Relaxed surfaces of ZrIr3 (Pm-3m)

Miller indices refer to the conventional cell with roughly a = 4.0 Å. A slab's termination, or an adsorbate's site, needn't be the most stable one. Unless it was free, the lattice is the bulk crystal's, which may come from another functional.

A (111) slab with CO added as an adsorbate (CIr12OZr4), relaxed in RPBE with the first 8 atoms held:
18
Lattice="5.6502 0 0 2.8251 4.8932 0 0 0 21.9201" pbc="T T F"
Ir 1.422 0.821 6.33
Ir 4.228 0.821 6.33
Ir 2.825 3.251 6.33
Zr 5.65 3.262 6.273
Zr 2.825 1.631 8.537
Ir 5.65 1.651 8.564
Ir 4.255 4.068 8.564
Ir 7.045 4.068 8.564
Ir 4.26 2.459 10.849
Ir 7.043 2.459 10.849
Ir 5.651 4.868 10.849
Zr 0.001 0 10.896
Ir 1.438 0.829 13.131
Ir 4.215 0.829 13.132
Ir 2.827 3.234 13.131
Zr 5.652 3.262 13.121
C 0.001 0 14.447
O 0.001 0.001 15.659

A (111) slab with CO added as an adsorbate (CIr12OZr4), relaxed in RPBE with the first 8 atoms held:
18
Lattice="5.6502 0 0 2.8251 4.8932 0 0 0 21.9201" pbc="T T F"
Ir 1.422 0.821 6.33
Ir 4.228 0.821 6.33
Ir 2.825 3.251 6.33
Zr 5.65 3.262 6.273
Zr 2.825 1.631 8.537
Ir 5.65 1.651 8.564
Ir 4.255 4.068 8.564
Ir 7.045 4.068 8.564
Ir 4.26 2.442 10.872
Ir 7.048 2.455 10.861
Zr 2.841 4.884 10.882
Ir 5.665 4.876 10.872
Ir 1.4 0.807 13.072
Ir 2.826 3.277 13.072
Zr 5.641 3.267 13.126
Ir 4.2 0.837 13.291
C 4.349 0.751 15.143
O 4.435 0.701 16.307
